Relaxed structures from a DFT study of an N vacancy near the interface of h-BN on monolayer MoS2

They can include metastable forms and reference structures, such as a clean host or a free molecule. Learned potentials proposed many of the starting structures, and made any amorphous part.

A periodic cell (B126Mo26N125S52, charge +1), relaxed in HSE06+D3(BJ):
329
Lattice="11.4384 0 0 0 19.8119 0 0 0 16.3476" pbc="T T T"
S 7.821 1.287 1.547
S 4.742 2.049 1.546
S 1.664 2.813 1.546
S 10.023 3.574 1.545
S 6.943 4.333 1.544
S 3.862 5.097 1.544
S 0.783 5.861 1.543
S 9.145 6.621 1.543
S 6.064 7.384 1.543
S 2.981 8.148 1.543
S 11.343 8.91 1.543
S 8.266 9.673 1.544
S 5.184 10.435 1.545
S 2.103 11.196 1.546
S 10.463 11.957 1.547
S 7.383 12.72 1.547
S 4.303 13.48 1.549
S 5.62 18.813 1.549
S 10.903 0.526 1.553
S 1.223 14.242 1.554
S 9.581 15.005 1.554
S 6.5 15.765 1.55
S 3.42 16.526 1.555
S 0.342 17.289 1.562
S 8.7 18.051 1.554
S 2.542 19.576 1.553
Mo 9.14 0.02 3.084
Mo 6.061 0.781 3.08
Mo 2.984 1.545 3.081
Mo 11.342 2.307 3.08
Mo 8.262 3.066 3.078
Mo 5.183 3.828 3.078
Mo 2.103 4.592 3.077
Mo 10.463 5.353 3.077
Mo 7.384 6.113 3.076
Mo 4.303 6.877 3.076
Mo 1.223 7.64 3.076
Mo 9.584 8.401 3.077
Mo 6.505 9.163 3.077
Mo 3.423 9.925 3.078
Mo 0.344 10.686 3.079
Mo 8.704 11.448 3.079
Mo 5.624 12.21 3.08
Mo 2.543 12.97 3.083
Mo 10.901 13.731 3.084
Mo 7.82 14.495 3.083
Mo 4.742 15.256 3.084
Mo 1.663 16.018 3.093
Mo 10.019 16.782 3.093
Mo 6.939 17.544 3.084
Mo 3.863 18.306 3.085
Mo 0.783 19.07 3.092
S 10.899 0.535 4.616
S 7.819 1.292 4.613
S 4.744 2.053 4.613
S 1.664 2.818 4.612
S 10.022 3.577 4.611
S 6.943 4.336 4.61
S 3.862 5.099 4.61
S 0.783 5.862 4.609
S 9.145 6.622 4.609
S 6.064 7.384 4.609
S 2.981 8.147 4.609
S 11.343 8.908 4.611
S 8.266 9.67 4.61
S 5.184 10.432 4.611
S 2.103 11.191 4.613
S 10.462 11.951 4.614
S 7.383 12.716 4.613
S 4.305 13.476 4.614
S 1.223 14.232 4.618
S 9.577 14.997 4.618
S 6.5 15.764 4.616
S 3.428 16.526 4.619
S 0.342 17.29 4.631
S 8.694 18.056 4.618
S 5.622 18.817 4.615
S 2.549 19.582 4.617
B 4.657 0.37 7.892
N 8.477 0.361 7.913
B 2.197 0.834 7.92
N 6.02 0.836 7.88
N 3.558 1.299 7.897
B 11.202 1.302 7.922
N 1.116 1.771 7.911
B 8.746 1.784 7.902
N 10.112 2.239 7.903
B 6.293 2.256 7.893
B 3.839 2.725 7.9
N 7.657 2.724 7.898
B 1.392 3.199 7.892
N 5.202 3.195 7.908
N 2.752 3.667 7.902
B 10.381 3.667 7.891
N 0.303 4.139 7.883
B 7.928 4.145 7.92
B 5.476 4.616 7.946
N 9.292 4.611 7.908
B 3.027 5.089 7.926
B 0.576 5.561 7.892
N 1.938 6.032 7.915
B 9.562 6.032 7.918
N 10.925 6.504 7.897
B 2.211 7.45 7.929
B 11.197 7.922 7.899
N 1.121 8.396 7.903
B 8.744 8.394 7.945
N 10.106 8.868 7.907
B 1.393 9.812 7.899
N 2.753 10.289 7.92
B 10.379 10.283 7.893
N 0.303 10.761 7.879
B 7.927 10.754 7.928
B 5.477 11.227 7.934
N 9.289 11.232 7.899
B 3.024 11.704 7.906
N 6.84 11.704 7.92
B 0.575 12.172 7.89
N 4.385 12.175 7.908
B 9.56 12.643 7.899
N 1.931 12.66 7.897
B 7.112 13.117 7.897
N 10.924 13.125 7.902
B 4.657 13.585 7.892
N 8.48 13.599 7.902
B 2.206 14.069 7.914
N 6.019 14.061 7.886
N 3.56 14.537 7.903
B 11.193 14.523 7.937
N 1.099 15.042 7.947
B 8.747 15.009 7.921
B 6.287 15.47 7.892
B 3.829 15.941 7.914
N 7.66 15.945 7.913
N 5.191 16.414 7.899
N 2.711 16.896 7.95
B 7.936 17.348 7.925
B 5.479 17.822 7.9
B 3.031 18.298 7.939
N 6.848 18.29 7.904
N 4.381 18.762 7.906
B 9.557 19.241 7.949
B 7.109 19.708 7.897
N 6.839 5.087 7.957
N 4.388 5.56 7.964
B 7.111 6.505 7.978
B 4.661 6.978 7.986
N 8.473 6.977 7.957
N 6.022 7.45 8.005
N 3.572 7.924 7.97
B 6.294 8.866 7.987
B 3.843 9.34 7.958
N 7.655 9.34 7.964
N 5.205 9.813 7.973
N 10.134 15.501 7.955
B 1.379 16.425 7.964
B 10.389 16.888 7.973
N 9.329 17.82 7.962
B 0.571 18.75 7.972
N 1.91 19.202 7.954
N 10.933 19.665 7.96
N 4.655 0.381 11.248
B 8.467 0.383 11.249
N 2.204 0.852 11.242
N 11.191 1.324 11.241
B 1.115 1.797 11.249
N 8.74 1.796 11.249
N 2.204 14.06 11.243
B 3.567 14.531 11.25
N 11.192 14.532 11.236
B 1.115 15.001 11.241
N 8.741 15.004 11.242
N 6.29 15.476 11.248
B 10.102 15.473 11.241
N 3.839 15.947 11.241
B 7.651 15.947 11.249
N 1.388 16.419 11.223
B 5.201 16.419 11.25
B 2.751 16.891 11.241
N 10.375 16.891 11.223
B 0.298 17.362 11.234
N 7.924 17.363 11.24
N 5.473 17.834 11.245
B 9.284 17.835 11.24
N 3.022 18.306 11.235
B 6.834 18.307 11.25
N 0.571 18.777 11.223
B 4.385 18.779 11.249
N 9.558 19.249 11.234
B 1.933 19.251 11.241
N 7.107 19.721 11.247
B 10.919 19.723 11.24
B 6.017 0.854 11.254
B 3.567 1.326 11.252
N 6.289 2.267 11.253
B 10.101 2.269 11.251
N 3.838 2.739 11.253
B 7.651 2.741 11.256
N 1.387 3.21 11.25
B 5.2 3.212 11.257
B 2.749 3.684 11.255
N 10.374 3.682 11.252
B 0.297 4.155 11.255
N 7.923 4.154 11.255
N 5.472 4.625 11.256
B 9.284 4.627 11.257
N 3.02 5.097 11.255
B 6.833 5.098 11.258
N 0.569 5.569 11.255
B 4.382 5.57 11.258
B 1.931 6.041 11.257
N 9.557 6.04 11.257
N 7.106 6.512 11.257
B 10.918 6.512 11.258
N 4.654 6.984 11.256
B 8.467 6.984 11.259
N 2.203 7.456 11.256
B 6.016 7.456 11.258
B 3.565 7.927 11.258
N 11.191 7.927 11.257
B 1.114 8.398 11.258
N 8.74 8.399 11.257
N 6.289 8.871 11.257
B 10.101 8.87 11.259
N 3.837 9.343 11.256
B 7.65 9.342 11.259
N 1.386 9.814 11.256
B 5.199 9.814 11.258
B 2.748 10.285 11.258
N 10.374 10.286 11.256
B 0.297 10.756 11.257
N 7.923 10.758 11.256
N 5.472 11.23 11.256
B 9.284 11.228 11.257
N 3.021 11.701 11.254
B 6.833 11.7 11.258
N 0.57 12.173 11.251
B 4.383 12.172 11.257
B 1.932 12.643 11.253
N 9.557 12.645 11.25
N 7.106 13.117 11.253
B 10.919 13.114 11.251
N 4.655 13.589 11.251
B 8.468 13.587 11.253
B 6.017 14.059 11.254
N 4.381 5.574 14.546
B 7.103 6.518 14.533
B 4.654 6.989 14.524
N 6.014 7.461 14.504
N 3.564 7.932 14.538
B 6.286 8.875 14.524
N 7.647 9.347 14.547
N 5.197 9.818 14.537
N 10.1 15.48 14.542
B 1.384 16.423 14.53
N 2.745 16.895 14.549
B 10.372 16.894 14.521
N 0.295 17.366 14.498
N 9.283 17.837 14.533
B 0.567 18.781 14.52
N 1.928 19.253 14.541
B 9.555 19.253 14.549
N 10.916 19.724 14.531
B 4.652 0.385 14.618
N 8.466 0.383 14.589
B 2.201 0.856 14.582
N 6.014 0.856 14.632
N 3.562 1.328 14.612
B 11.188 1.327 14.575
N 1.111 1.799 14.588
B 8.738 1.8 14.604
B 6.287 2.272 14.62
N 10.099 2.271 14.601
B 3.836 2.744 14.611
N 7.649 2.744 14.614
B 1.385 3.215 14.612
N 5.198 3.216 14.606
N 2.747 3.687 14.607
B 10.371 3.687 14.616
N 0.295 4.158 14.623
B 7.92 4.16 14.592
B 5.47 4.631 14.568
N 9.282 4.631 14.603
B 3.02 5.103 14.584
N 6.832 5.103 14.555
B 0.568 5.574 14.616
N 1.931 6.045 14.593
B 9.554 6.047 14.593
N 10.916 6.518 14.613
N 8.465 6.99 14.554
B 2.203 7.46 14.58
B 11.189 7.932 14.612
N 1.113 8.403 14.608
B 8.737 8.404 14.568
N 10.098 8.876 14.606
B 3.836 9.346 14.553
B 1.385 9.818 14.614
N 2.747 10.29 14.593
B 10.371 10.29 14.621
N 0.295 10.762 14.635
B 7.92 10.761 14.586
B 5.469 11.232 14.579
N 9.282 11.234 14.615
B 3.019 11.705 14.607
N 6.831 11.705 14.593
B 0.568 12.178 14.621
N 4.38 12.177 14.604
N 1.929 12.65 14.614
B 9.555 12.649 14.612
B 7.104 13.12 14.614
N 10.917 13.122 14.605
B 4.652 13.592 14.616
N 8.466 13.593 14.607
B 2.201 14.065 14.591
N 6.014 14.064 14.623
N 3.563 14.537 14.601
B 11.189 14.537 14.566
N 1.112 15.009 14.551
B 8.739 15.008 14.582
B 6.287 15.479 14.615
B 3.835 15.952 14.59
N 7.649 15.951 14.59
N 5.197 16.423 14.609
B 7.922 17.366 14.577
B 5.469 17.838 14.609
B 3.017 18.31 14.563
N 6.832 18.309 14.604
N 4.379 18.781 14.601
B 7.104 19.725 14.611

A periodic cell (B126Mo26N125S52, net moment 1 μB), relaxed in HSE06+D3(BJ):
329
Lattice="11.4384 0 0 0 19.8119 0 0 0 16.3476" pbc="T T T"
S 9.098 6.71 1.549
S 6.017 7.473 1.549
S 2.934 8.237 1.549
S 11.297 8.998 1.549
S 8.22 9.761 1.55
S 10.858 0.615 1.563
S 7.777 1.377 1.556
S 4.697 2.139 1.555
S 1.617 2.903 1.555
S 9.977 3.662 1.553
S 6.897 4.422 1.551
S 3.815 5.187 1.551
S 0.736 5.949 1.55
S 5.137 10.523 1.55
S 2.057 11.283 1.552
S 10.418 12.046 1.554
S 7.338 12.809 1.554
S 4.257 13.568 1.556
S 1.178 14.331 1.563
S 9.536 15.095 1.564
S 6.455 15.855 1.56
S 3.376 16.615 1.565
S 0.298 17.379 1.574
S 8.656 18.141 1.565
S 5.577 18.904 1.559
S 2.497 19.666 1.564
Mo 9.095 0.111 3.09
Mo 6.017 0.872 3.086
Mo 2.939 1.636 3.087
Mo 11.297 2.398 3.086
Mo 8.217 3.157 3.084
Mo 5.137 3.919 3.082
Mo 2.057 4.683 3.082
Mo 10.417 5.443 3.081
Mo 7.338 6.203 3.08
Mo 4.256 6.967 3.08
Mo 1.177 7.728 3.08
Mo 9.539 8.489 3.079
Mo 6.459 9.252 3.079
Mo 3.377 10.013 3.08
Mo 0.298 10.773 3.082
Mo 8.658 11.536 3.082
Mo 5.578 12.297 3.083
Mo 2.499 13.056 3.087
Mo 10.856 13.819 3.09
Mo 7.775 14.583 3.088
Mo 4.698 15.344 3.089
Mo 1.619 16.106 3.1
Mo 9.974 16.871 3.1
Mo 6.895 17.634 3.09
Mo 3.82 18.397 3.091
Mo 0.739 19.161 3.099
S 10.854 0.626 4.62
S 7.774 1.383 4.616
S 4.698 2.144 4.614
S 1.618 2.909 4.614
S 9.976 3.667 4.613
S 6.896 4.426 4.612
S 3.815 5.19 4.611
S 0.736 5.952 4.611
S 9.098 6.711 4.61
S 6.017 7.474 4.609
S 2.934 8.236 4.61
S 11.296 8.995 4.611
S 8.219 9.758 4.61
S 5.137 10.519 4.61
S 2.057 11.277 4.613
S 10.416 12.037 4.614
S 7.336 12.802 4.613
S 4.26 13.562 4.615
S 1.178 14.319 4.62
S 9.531 15.085 4.62
S 6.455 15.852 4.617
S 3.385 16.615 4.62
S 0.298 17.38 4.635
S 8.649 18.147 4.621
S 5.579 18.908 4.618
S 2.505 19.674 4.62
B 4.665 0.325 7.89
N 8.485 0.316 7.9
B 2.205 0.789 7.909
N 6.028 0.791 7.881
N 3.567 1.254 7.898
B 11.21 1.257 7.905
N 1.124 1.726 7.899
B 8.754 1.74 7.895
B 6.301 2.212 7.9
N 10.12 2.194 7.896
B 3.847 2.68 7.903
N 7.665 2.679 7.908
B 1.4 3.154 7.885
N 5.21 3.15 7.923
N 2.76 3.622 7.904
B 10.389 3.622 7.891
N 0.311 4.094 7.883
B 7.936 4.1 7.934
N 9.3 4.566 7.922
B 3.035 5.044 7.926
B 0.584 5.516 7.892
N 1.946 5.987 7.914
B 9.57 5.987 7.93
N 10.932 6.46 7.906
B 2.219 7.405 7.922
B 11.204 7.877 7.9
N 1.128 8.351 7.899
N 10.114 8.823 7.913
B 3.851 9.295 7.945
B 1.401 9.767 7.891
N 2.761 10.244 7.909
B 10.386 10.238 7.893
N 0.311 10.716 7.88
B 7.935 10.709 7.922
B 5.485 11.182 7.919
N 9.297 11.187 7.9
B 3.032 11.659 7.897
N 6.847 11.659 7.91
B 0.583 12.127 7.892
N 4.393 12.131 7.899
N 1.939 12.615 7.9
B 9.568 12.598 7.897
B 7.12 13.072 7.886
N 10.932 13.08 7.909
B 4.665 13.54 7.886
N 8.488 13.554 7.899
B 2.213 14.025 7.918
N 6.027 14.016 7.88
N 3.568 14.493 7.909
B 11.201 14.478 7.94
B 8.755 14.964 7.913
B 6.295 15.425 7.885
B 3.837 15.896 7.916
N 7.668 15.9 7.905
N 5.198 16.369 7.9
B 7.944 17.303 7.911
B 5.487 17.777 7.894
N 9.337 17.774 7.946
N 6.856 18.245 7.894
B 3.038 18.253 7.935
N 4.389 18.717 7.906
N 1.918 19.157 7.946
B 9.565 19.196 7.928
N 10.941 19.62 7.942
B 7.117 19.663 7.887
B 5.484 4.571 7.958
N 6.847 5.041 7.978
N 4.396 5.515 7.973
B 7.119 6.46 7.991
B 4.669 6.933 7.986
N 8.481 6.931 7.973
N 6.03 7.405 8.011
N 3.58 7.879 7.963
B 8.752 8.348 7.95
B 6.302 8.821 7.982
N 7.663 9.295 7.965
N 5.213 9.768 7.963
N 1.107 14.997 7.956
N 10.143 15.456 7.954
B 1.387 16.38 7.965
B 10.397 16.843 7.96
N 2.719 16.851 7.955
B 0.579 18.705 7.954
N 4.67 0.354 11.248
B 8.482 0.356 11.25
N 2.219 0.826 11.242
N 11.206 1.297 11.242
B 1.129 1.771 11.25
N 9.572 12.619 11.25
N 2.219 14.034 11.243
B 3.581 14.504 11.25
N 11.206 14.505 11.237
B 1.13 14.975 11.243
N 8.755 14.977 11.242
N 6.304 15.449 11.247
B 10.116 15.447 11.242
N 3.853 15.921 11.241
B 7.665 15.92 11.249
N 1.402 16.393 11.225
B 5.215 16.392 11.25
B 2.765 16.864 11.241
N 10.389 16.864 11.225
B 0.313 17.336 11.236
N 7.938 17.336 11.241
N 5.487 17.808 11.245
B 9.299 17.809 11.241
N 3.036 18.279 11.235
B 6.848 18.28 11.249
N 0.585 18.751 11.225
B 4.399 18.752 11.248
B 1.948 19.224 11.241
N 9.572 19.223 11.235
N 7.121 19.695 11.247
B 10.933 19.697 11.242
B 6.031 0.828 11.254
B 3.581 1.299 11.252
N 8.755 1.769 11.25
N 6.303 2.241 11.255
B 10.116 2.243 11.253
N 3.852 2.712 11.254
B 7.665 2.714 11.258
N 1.401 3.184 11.252
B 5.214 3.186 11.259
B 2.763 3.657 11.257
N 10.388 3.656 11.254
B 0.311 4.128 11.257
N 7.937 4.127 11.258
N 5.486 4.599 11.259
B 9.299 4.6 11.259
N 3.034 5.071 11.257
B 6.848 5.072 11.261
N 0.584 5.542 11.256
B 4.396 5.543 11.26
B 1.945 6.014 11.259
N 9.571 6.014 11.258
N 7.12 6.486 11.258
B 10.932 6.486 11.259
N 4.668 6.958 11.258
B 8.481 6.958 11.259
N 2.217 7.429 11.257
B 6.03 7.429 11.259
B 3.579 7.901 11.259
N 11.205 7.901 11.257
B 1.128 8.372 11.258
N 8.754 8.373 11.257
N 6.303 8.845 11.257
B 10.115 8.844 11.258
N 3.852 9.316 11.257
B 7.664 9.316 11.258
N 1.401 9.788 11.256
B 5.213 9.787 11.258
B 2.763 10.258 11.258
N 10.388 10.26 11.255
B 0.311 10.73 11.256
N 7.937 10.732 11.255
N 5.486 11.204 11.255
B 9.299 11.202 11.256
N 3.035 11.675 11.254
B 6.848 11.674 11.257
N 0.584 12.147 11.25
B 4.397 12.146 11.256
B 1.946 12.617 11.253
N 7.121 13.091 11.252
B 10.933 13.088 11.251
N 4.67 13.562 11.25
B 8.482 13.56 11.252
B 6.032 14.033 11.254
N 6.854 5.092 14.542
N 4.403 5.563 14.544
B 7.125 6.507 14.525
B 4.676 6.978 14.528
N 8.487 6.979 14.541
N 6.036 7.45 14.501
N 3.586 7.921 14.547
B 6.308 8.864 14.527
N 7.669 9.336 14.544
N 5.219 9.807 14.546
N 1.134 14.998 14.539
N 10.122 15.469 14.541
B 1.406 16.413 14.524
N 2.767 16.885 14.538
B 10.394 16.884 14.527
N 0.317 17.356 14.497
N 9.305 17.826 14.544
B 0.589 18.77 14.526
N 1.95 19.242 14.541
N 10.938 19.713 14.543
B 4.674 0.374 14.618
N 8.488 0.373 14.601
B 2.223 0.845 14.586
N 6.036 0.846 14.631
N 3.584 1.317 14.609
B 11.21 1.317 14.588
N 1.133 1.788 14.596
B 8.76 1.789 14.613
B 6.309 2.262 14.619
N 10.121 2.26 14.608
B 3.858 2.733 14.612
N 7.671 2.733 14.61
B 1.407 3.204 14.62
N 5.22 3.205 14.599
N 2.769 3.676 14.608
B 10.393 3.677 14.619
N 0.317 4.148 14.626
B 7.942 4.149 14.586
B 5.492 4.621 14.562
N 9.304 4.621 14.595
B 3.042 5.092 14.588
B 0.59 5.564 14.62
N 1.952 6.035 14.598
B 9.576 6.036 14.585
N 10.938 6.507 14.607
B 2.225 7.45 14.589
B 11.21 7.922 14.611
N 1.135 8.393 14.612
B 8.759 8.393 14.561
N 10.12 8.865 14.598
B 3.858 9.335 14.566
B 1.407 9.808 14.621
N 2.769 10.279 14.602
B 10.393 10.28 14.618
N 0.317 10.752 14.632
B 7.942 10.75 14.588
B 5.491 11.222 14.589
N 9.304 11.223 14.61
B 3.041 11.694 14.613
N 6.853 11.694 14.598
B 0.59 12.167 14.618
N 4.402 12.166 14.609
N 1.951 12.639 14.609
B 9.577 12.638 14.611
B 7.126 13.109 14.62
N 10.939 13.111 14.597
B 4.674 13.582 14.619
N 8.488 13.582 14.607
B 2.223 14.054 14.584
N 6.036 14.054 14.625
N 3.584 14.527 14.592
B 11.211 14.526 14.561
B 8.761 14.997 14.587
B 6.309 15.469 14.619
B 3.857 15.941 14.584
N 7.671 15.94 14.596
N 5.218 16.413 14.605
B 7.944 17.355 14.588
B 5.491 17.828 14.611
B 3.039 18.299 14.56
N 6.854 18.299 14.611
N 4.401 18.771 14.596
B 9.577 19.242 14.565
B 7.126 19.714 14.62

A periodic cell (B126Mo26N126S52), relaxed in r2SCAN+rVV10:
330
Lattice="11.4384 0 0 0 19.8119 0 0 0 16.3476" pbc="T T T"
S 10.776 0.726 1.521
S 7.696 1.485 1.521
S 4.617 2.248 1.521
S 1.537 3.011 1.521
S 9.896 3.771 1.521
S 6.816 4.532 1.521
S 3.734 5.297 1.521
S 0.657 6.059 1.521
S 9.018 6.82 1.521
S 5.936 7.584 1.521
S 2.855 8.347 1.521
S 11.217 9.108 1.521
S 8.138 9.871 1.521
S 5.056 10.632 1.521
S 1.977 11.392 1.521
S 10.336 12.154 1.521
S 7.256 12.917 1.522
S 4.177 13.677 1.522
S 1.097 14.438 1.522
S 9.454 15.203 1.522
S 6.376 15.965 1.522
S 3.299 16.726 1.522
S 0.216 17.49 1.522
S 8.574 18.252 1.521
S 5.498 19.013 1.521
S 2.419 19.776 1.521
Mo 9.015 0.217 3.077
Mo 5.937 0.979 3.077
Mo 2.858 1.741 3.077
Mo 11.216 2.503 3.077
Mo 8.136 3.263 3.077
Mo 5.056 4.026 3.077
Mo 1.976 4.789 3.077
Mo 10.336 5.55 3.077
Mo 7.256 6.312 3.077
Mo 4.175 7.076 3.077
Mo 1.097 7.838 3.077
Mo 9.458 8.599 3.077
Mo 6.377 9.362 3.077
Mo 3.296 10.123 3.077
Mo 0.218 10.884 3.077
Mo 8.577 11.647 3.077
Mo 5.497 12.409 3.077
Mo 2.417 13.169 3.077
Mo 10.775 13.932 3.077
Mo 7.695 14.695 3.078
Mo 4.617 15.456 3.077
Mo 1.537 16.218 3.077
Mo 9.894 16.982 3.077
Mo 6.816 17.744 3.077
Mo 3.739 18.505 3.077
Mo 0.658 19.268 3.077
S 10.776 0.726 4.633
S 7.696 1.486 4.633
S 4.617 2.248 4.633
S 1.537 3.011 4.632
S 9.896 3.771 4.632
S 6.816 4.532 4.633
S 3.734 5.297 4.632
S 0.657 6.059 4.632
S 9.018 6.82 4.632
S 5.936 7.584 4.633
S 2.855 8.346 4.633
S 11.217 9.107 4.633
S 8.138 9.87 4.633
S 5.056 10.632 4.633
S 1.976 11.391 4.633
S 10.336 12.154 4.633
S 7.256 12.917 4.633
S 4.177 13.677 4.633
S 1.097 14.438 4.633
S 9.454 15.203 4.633
S 6.376 15.965 4.633
S 3.299 16.726 4.633
S 0.217 17.49 4.633
S 8.574 18.253 4.633
S 5.498 19.014 4.633
S 2.419 19.777 4.633
B 4.709 0.305 7.948
N 8.524 0.305 7.94
N 6.072 0.777 7.927
B 8.795 1.721 7.949
B 1.442 3.135 7.949
N 0.352 4.08 7.948
N 1.17 8.324 7.936
B 1.442 9.74 7.931
N 2.804 10.211 7.94
B 10.429 10.211 7.948
N 0.352 10.684 7.927
B 3.076 11.627 7.95
N 6.072 13.986 7.95
N 6.889 18.23 7.937
B 7.161 19.645 7.931
B 2.258 0.776 7.976
N 3.62 1.249 7.954
B 11.246 1.248 7.968
N 1.169 1.72 7.961
B 6.344 2.193 7.953
N 10.157 2.192 7.953
B 3.893 2.664 7.959
N 7.706 2.665 7.962
N 5.255 3.137 7.974
N 2.804 3.608 7.957
B 10.429 3.608 7.961
B 7.978 4.08 8
B 5.528 4.552 8.014
N 9.339 4.552 7.993
B 3.077 5.023 7.977
N 6.889 5.023 8.04
B 0.625 5.495 7.955
N 4.439 5.494 8.018
N 1.987 5.966 7.96
B 9.611 5.967 8.003
N 10.973 6.438 7.97
B 4.711 6.909 8.028
N 8.522 6.91 8.04
B 2.26 7.381 7.962
N 3.622 7.852 7.993
B 11.246 7.853 7.957
B 8.794 8.324 8.012
B 6.344 8.795 8.029
N 10.155 8.796 7.968
B 3.894 9.267 7.977
N 7.705 9.268 8.017
N 5.255 9.739 7.998
B 7.978 10.682 7.977
B 5.527 11.154 7.968
N 9.339 11.155 7.955
N 6.888 11.626 7.962
B 0.625 12.099 7.954
N 4.438 12.098 7.954
N 1.987 12.571 7.963
B 9.613 12.57 7.96
B 7.161 13.042 7.951
N 10.975 13.043 7.975
B 4.709 13.514 7.963
N 8.524 13.514 7.959
B 2.259 13.987 8.002
N 3.62 14.458 7.995
B 11.247 14.457 8.016
N 1.17 14.929 8.042
B 8.797 14.929 7.979
B 6.344 15.401 7.957
N 10.158 15.4 8.02
B 3.892 15.873 8.005
N 7.707 15.872 7.962
N 5.254 16.344 7.972
N 2.803 16.816 8.042
B 10.43 16.815 8.03
B 7.979 17.287 7.963
B 5.526 17.759 7.958
N 9.341 17.758 7.994
B 3.075 18.23 8.013
B 0.625 18.701 8.03
N 4.436 18.702 7.969
N 1.986 19.173 8.018
B 9.613 19.173 7.978
N 10.974 19.645 7.998
B 7.161 6.438 8.053
N 6.072 7.381 8.059
B 1.442 16.344 8.055
N 0.353 17.287 8.061
N 8.796 1.72 11.25
N 6.344 2.192 11.25
B 10.157 2.192 11.25
N 3.893 2.664 11.25
B 7.706 2.664 11.25
N 1.442 3.135 11.25
B 5.255 3.136 11.25
B 2.804 3.607 11.25
N 10.43 3.607 11.25
B 0.353 4.079 11.25
N 7.979 4.079 11.25
N 5.527 4.55 11.25
B 9.34 4.551 11.25
N 3.076 5.022 11.25
B 6.889 5.022 11.25
N 0.625 5.494 11.25
B 4.438 5.494 11.25
B 1.987 5.966 11.25
N 9.613 5.966 11.25
N 7.162 6.437 11.25
B 10.974 6.437 11.25
B 8.523 6.909 11.25
N 4.71 0.305 11.251
B 8.523 0.305 11.251
N 2.259 0.777 11.251
B 6.072 0.777 11.25
B 3.621 1.249 11.25
N 11.247 1.249 11.25
B 1.17 1.72 11.25
N 4.71 6.909 11.25
N 2.259 7.381 11.25
B 6.072 7.381 11.25
B 3.621 7.853 11.25
N 11.247 7.853 11.25
B 1.17 8.324 11.25
N 8.796 8.325 11.25
N 6.344 8.796 11.251
B 10.157 8.796 11.25
N 3.893 9.268 11.251
B 7.706 9.268 11.251
N 1.442 9.739 11.251
B 5.255 9.739 11.251
B 2.804 10.211 11.251
N 10.43 10.211 11.251
B 0.353 10.683 11.251
N 7.979 10.683 11.251
N 5.527 11.155 11.251
B 9.34 11.155 11.251
N 3.076 11.626 11.251
B 6.889 11.626 11.251
N 0.625 12.098 11.252
B 4.438 12.098 11.251
B 1.987 12.57 11.252
N 9.613 12.57 11.252
N 7.161 13.042 11.252
B 10.974 13.042 11.252
N 4.711 13.513 11.252
B 8.523 13.513 11.252
N 2.259 13.985 11.252
B 6.072 13.985 11.252
B 3.621 14.457 11.252
N 11.246 14.456 11.252
B 1.17 14.928 11.252
N 8.795 14.928 11.252
N 6.344 15.4 11.252
B 10.157 15.4 11.252
N 3.894 15.872 11.252
B 7.706 15.872 11.252
N 1.442 16.343 11.252
B 5.255 16.343 11.252
B 2.804 16.815 11.252
N 10.429 16.815 11.252
B 0.353 17.287 11.252
N 7.978 17.287 11.252
N 5.527 17.759 11.251
B 9.34 17.759 11.252
N 3.076 18.23 11.251
B 6.889 18.23 11.251
N 0.625 18.702 11.251
B 4.438 18.702 11.251
B 1.987 19.174 11.251
N 9.612 19.174 11.251
N 7.161 19.645 11.251
B 10.974 19.645 11.251
B 7.161 6.438 14.447
N 6.072 7.38 14.442
B 1.442 16.343 14.449
N 0.353 17.286 14.443
B 2.259 0.776 14.525
N 3.62 1.248 14.547
B 11.246 1.247 14.533
N 1.169 1.719 14.54
B 6.345 2.193 14.548
N 10.157 2.192 14.547
B 3.894 2.664 14.541
N 7.706 2.665 14.538
N 5.256 3.136 14.526
N 2.805 3.607 14.543
B 10.429 3.608 14.539
B 7.978 4.08 14.499
B 5.528 4.551 14.486
N 9.34 4.551 14.506
B 3.078 5.022 14.523
N 6.889 5.023 14.46
B 0.625 5.494 14.544
N 4.439 5.494 14.482
N 1.988 5.965 14.54
B 9.612 5.966 14.497
N 10.973 6.438 14.53
B 4.711 6.909 14.473
N 8.523 6.909 14.46
B 2.26 7.38 14.539
N 3.622 7.851 14.508
B 11.246 7.852 14.544
B 8.795 8.324 14.489
B 6.344 8.795 14.472
N 10.156 8.796 14.533
B 3.894 9.267 14.524
N 7.705 9.267 14.484
N 5.255 9.738 14.504
B 7.978 10.682 14.525
B 5.527 11.153 14.534
N 9.34 11.154 14.548
N 6.889 11.625 14.541
B 0.625 12.099 14.549
N 4.438 12.098 14.549
N 1.987 12.571 14.54
B 9.613 12.57 14.543
N 10.975 13.042 14.528
B 4.71 13.514 14.54
N 8.524 13.513 14.545
B 2.259 13.986 14.501
N 3.621 14.457 14.508
B 11.248 14.457 14.488
N 1.17 14.929 14.462
B 8.797 14.928 14.525
B 6.344 15.4 14.546
N 10.158 15.4 14.484
B 3.892 15.872 14.499
N 7.707 15.871 14.541
N 5.254 16.344 14.532
N 2.803 16.815 14.461
B 10.43 16.815 14.474
B 7.98 17.286 14.54
B 5.527 17.758 14.545
N 9.341 17.757 14.509
B 3.075 18.23 14.49
B 0.625 18.701 14.473
N 4.437 18.702 14.533
N 1.986 19.173 14.485
B 9.613 19.172 14.525
N 10.974 19.644 14.504
B 4.71 0.305 14.554
N 8.524 0.304 14.562
N 6.072 0.777 14.574
B 8.796 1.72 14.552
B 1.442 3.135 14.55
N 0.353 4.079 14.552
N 1.17 8.324 14.565
B 1.442 9.739 14.57
N 2.805 10.21 14.562
B 10.429 10.211 14.554
N 0.353 10.683 14.575
B 3.076 11.626 14.553
B 7.162 13.041 14.552
N 6.072 13.985 14.554
N 6.889 18.23 14.566
B 7.162 19.645 14.57
